Relaxed point defects in Mn10BSi9N20 (I-4)

Each is one defect in a periodic cell, named by the atoms that it adds and removes. Nearby atoms may have rearranged, and its site needn't be the most stable one. Unless it was free, the lattice is the bulk crystal's, which may come from another functional.

One N vacancy (B2Mn20N39Si18, net moment 0.1 μB), relaxed in r2SCAN:
79
Lattice="-5.048 -5.048 -4.0389 5.048 -5.048 4.0389 -5.048 5.048 12.1168" pbc="T T T"
Mn -3.085 -5.915 -2.085
N -1.395 -5.322 -0.994
N -2.608 -2.735 -0.92
Mn -0.986 -7.146 0.029
Mn -5.022 -5.035 -0.002
Si -1.994 -4.05 0.041
N -1.142 -0.609 0.908
N 0.802 -6.745 1.005
N -0.712 -3.434 1.033
N -3.271 -4.654 1.05
Si 1.133 -8.177 2.005
Mn 0.022 -5.097 2.03
Si -0.962 -1.999 1.977
Si -3.062 -6.039 2.084
Mn -4.064 -3.056 2.103
N -0.326 -8.343 3.002
N 1.636 -4.289 3.049
N -2.363 -2.231 2.989
N 0.414 -1.739 3.009
N -1.625 -5.814 3.052
N -5.642 -3.873 3.118
Si -0.973 -7.089 4.041
B -5.048 -5.045 4.046
Mn -6.067 -2.061 4.027
Si -3.009 -0.989 4.029
Mn 2.036 -6.038 4.082
Mn -2.068 -4.032 4.054
Si 1.007 -3.009 4.051
N -3.879 -4.445 4.974
N -0.27 -3.642 5.049
N -4.292 -1.627 5.024
N -2.225 -7.725 5.07
N 0.28 -6.442 5.065
N 2.255 -2.38 5.084
N -1.744 -0.389 5.059
Mn -3.05 -6.032 5.978
Mn 3.094 -4.05 6.005
Si -4.068 -3.055 6.005
Si 0.004 -5.036 6.063
Mn -0.976 -1.986 6.132
Si -8.133 -0.962 6.098
Mn -5.059 -0.002 6.064
Si -1.969 0.984 6.11
N -5.461 -3.25 7.045
N -2.673 -2.797 7.034
N -1.397 -5.316 7.059
N 1.41 -4.765 7.059
N -6.748 -0.709 7.133
N -3.406 0.756 7.083
N 0.603 -1.175 7.163
Mn -5.057 -5.032 8.037
Si -2.032 -4.044 8.062
Mn 1.025 -2.982 8.074
Si -6.069 -2.004 8.093
Mn -2.985 -1.014 8.087
Mn -7.148 1.062 8.142
Si -4.044 2.031 8.081
N -1.178 -0.596 9.007
N -3.304 -4.649 9.087
N -0.755 -3.413 9.063
N -7.317 -2.618 9.142
N -4.785 -1.399 9.096
N -5.324 1.389 9.086
N -2.815 2.68 9.134
Si -0.982 -1.982 10.036
Mn -1.997 0.983 10.026
Si -5.055 -0.008 10.102
Mn -6.063 3.024 10.092
Mn -4.074 -3.065 10.174
N -2.378 -2.257 11.069
N 0.391 -1.763 11.086
N -3.657 0.263 11.1
N -5.674 -3.937 11.168
N -4.483 3.866 11.182
Si -3.017 -1.009 12.096
Mn -4.023 2.044 12.109
N -1.766 -0.369 13.115
Si -2.018 1.005 14.153
B -0.336 -0.208 15.88
